Tetragonal La2Lu2SiGeO from first principles

This crystal was modelled from La2Y2Ge2O (I4/mmm; itself a constructed crystal) by replacing Y by Lu, then making a 1 + 1 superlattice of Ge and Si (001) planes (on the ordered crystal's own axes).

r2SCAN: meta-GGA DFT (our DFT code), gave the structure
HSE06: hybrid DFT (our DFT code), relaxed for itself
PBEsol: plane-wave DFT (our DFT code), relaxed for itself
SevenNet-l3i5: machine-learned potential, relaxed for itself

Computing times, on virtual CPUs of a shared AMD EPYC server
Method | k-points | One run
r2SCAN (our DFT code) | 8×8×8 | 1.7 min on 1 CPU
r2SCAN (VASP) | 8×8×8 | not given
PBEsol (our DFT code) | 8×8×8 | 76 s on 1 CPU
r2SCAN (our DFT code, second run) | 8×8×8 | 69 s on 1 CPU
HSE06 (our DFT code) | 8×8×8 | 78 s on 12 CPUs
HSE12s (our DFT code) | 8×8×8 | 97 s on 12 CPUs
SevenNet-l3i5 | n/a | under 1 s on 1 CPU
One run is the wall time to compute the 7-atom cell from scratch, at fixed geometry with those k-points, plus any analysis of its bands, orbitals and charges, which differs between methods.

HSE06 tends to make a metal's bands too wide and its moments too large, so a GGA is often nearer to measurement. The density of states is a broadened average over interpolated bands, and can be 20% or more from the value at the Fermi level itself. The k-mesh alone can make changes of about 3% in the density of states, so its trend here is hardly resolved.

Formation energy (eV/atom): r2SCAN gives −1.534, HSE06 gives −1.481, PBEsol gives −1.425, SevenNet-l3i5 gives −1.454
Volume per atom (Å³): r2SCAN gives 23.22, HSE06 gives 23.36, PBEsol gives 22.44, SevenNet-l3i5 gives 23.20
Bulk modulus (GPa): SevenNet-l3i5 gives 93
Density of states within 0.4 eV of E_F (states/eV per atom): r2SCAN gives 0.69, HSE06 gives 0.60, PBEsol gives 0.73

It has no band gap in r2SCAN, and the states at the Fermi level are mainly La d and Lu d. It has none in HSE06 or HSE12s either.

At 0 K, SevenNet-l3i5 finds no imaginary vibration in a supercell of 56 atoms.

data_La2Lu2SiGeO
_symmetry_space_group_name_H-M 'I4mm'
_symmetry_Int_Tables_number 107
_cell_length_a 4.478
_cell_length_b 4.478
_cell_length_c 16.207
_cell_angle_alpha 90
_cell_angle_beta 90
_cell_angle_gamma 90
loop_
_atom_site_label
_atom_site_fract_x
_atom_site_fract_y
_atom_site_fract_z
O1 0 0 0.0004
Si1 0 0 0.3755
Ge1 0 0 0.6255
Lu1 0 0.5 0.4987
La1 0 0 0.1757
La2 0 0 0.8254